Relaxed structures: P4/nmm LaCuOSe(100) on P4/nmm SrHBr(001)

1 cell of LaCuOSe(100) on 2 of SrHBr(001), with [010] along [100]; the film is strained by +4.2% and −3.7% in the plane and +0.4% along its normal. The learned potential PET-MAD placed the film on the substrate, for up to three pairs of terminations. DFT then relaxed up to 6 Å on each side of the interface, with the rest of the substrate held and the rest of the film rigid, and the same atoms of each slab alone.

The interface (12 Br, 9 Cu, 12 H, 9 La, 9 O, 9 Se and 12 Sr atoms), relaxed in r2SCAN+rVV10:
72
Lattice="4.2132 0 0 0 8.4264 0 0 0 51.84" pbc="T T F"
Br 2.106 0.003 6.619
Br 2.106 4.216 6.619
Sr 0.001 2.108 7.896
Sr 0.001 6.322 7.896
H 0.002 0.003 9.233
H 2.102 2.108 9.232
H 0.002 4.216 9.233
H 2.102 6.321 9.232
Sr 2.1 0.002 10.583
Sr 2.1 4.216 10.583
Br 0 2.107 11.759
Br 0 6.32 11.759
Br 2.107 0 13.955
Br 2.107 4.213 13.955
Sr 0 2.107 15.117
Sr 0 6.32 15.117
H 0 0 16.479
H 2.107 2.107 16.479
H 0 4.213 16.479
H 2.107 6.32 16.479
Sr 2.107 0 17.84
Sr 2.107 4.213 17.84
Br 0 2.107 19.003
Br 0 6.32 19.003
Br 2.107 0 21.198
Br 2.107 4.213 21.198
Sr 4.213 6.368 22.33
Sr 4.212 2.053 22.377
H 4.212 4.26 23.586
H 2.105 2.038 23.652
H 2.106 6.379 23.752
H 4.213 8.371 23.814
Sr 2.105 4.182 24.804
Sr 2.107 0.033 25.256
Br 4.212 2.248 26.074
Br 0.001 6.115 26.43
Se 2.125 0.486 28.656
O 0.038 3.871 28.981
La 2.145 4.85 29.034
Cu 0.018 7.965 29.313
La 0.038 2.385 30.759
O 2.144 3.515 30.859
Cu 2.13 7.877 30.879
Se 0.036 6.295 31.035
Se 2.145 0.732 32.93
O 0.038 3.492 32.902
La 2.145 4.671 32.95
Cu 0.036 7.797 32.988
La 0.038 2.306 34.955
O 2.144 3.472 34.955
Se 0.04 6.287 34.953
Cu 2.144 7.691 34.954
Se 2.144 0.685 36.984
O 0.038 3.5 36.983
La 2.145 4.665 36.982
Cu 0.037 7.706 36.983
La 0.038 2.306 39.015
O 2.144 3.472 39.014
Se 0.04 6.287 39.013
Cu 2.144 7.691 39.013
Se 2.146 0.77 41.004
La 2.145 4.659 41.003
Cu 0.04 7.826 40.964
O 0.041 3.486 41.077
Se 0.044 6.314 42.902
Cu 2.15 7.91 43.014
O 2.147 3.521 43.138
La 0.041 2.411 43.232
Cu 0.034 7.976 44.636
La 2.147 4.895 44.914
O 0.042 3.922 45.054
Se 2.142 0.492 45.244

The strained slab of P4/nmm LaCuOSe(100) alone (9 Cu, 9 La, 9 O and 9 Se atoms), relaxed in r2SCAN+rVV10:
36
Lattice="4.2132 0 0 0 8.4264 0 0 0 30.24" pbc="T T F"
Se 2.146 0.37 6.834
O 0.038 3.958 6.989
La 2.145 4.919 7.161
Cu 0.04 7.936 7.553
La 0.038 2.415 8.836
O 2.145 3.519 8.927
Cu 2.146 7.941 9.086
Se 0.038 6.235 9.221
O 0.038 3.456 11.006
Se 2.144 0.749 11.107
La 2.145 4.644 11.084
Cu 0.037 7.801 11.104
La 0.037 2.291 13.091
O 2.144 3.456 13.09
Se 0.039 6.271 13.088
Cu 2.144 7.676 13.089
Se 2.143 0.669 15.12
O 0.037 3.484 15.119
La 2.144 4.649 15.118
Cu 0.037 7.691 15.119
O 2.144 3.456 17.15
Se 0.039 6.271 17.148
Cu 2.144 7.676 17.149
La 0.037 2.291 17.15
Se 2.145 0.754 19.139
La 2.145 4.644 19.138
Cu 0.04 7.81 19.1
O 0.04 3.471 19.212
Se 0.044 6.299 21.038
Cu 2.15 7.894 21.15
O 2.147 3.506 21.273
La 0.041 2.395 21.368
Cu 0.033 7.96 22.772
La 2.147 4.88 23.05
O 0.042 3.906 23.189
Se 2.141 0.477 23.38
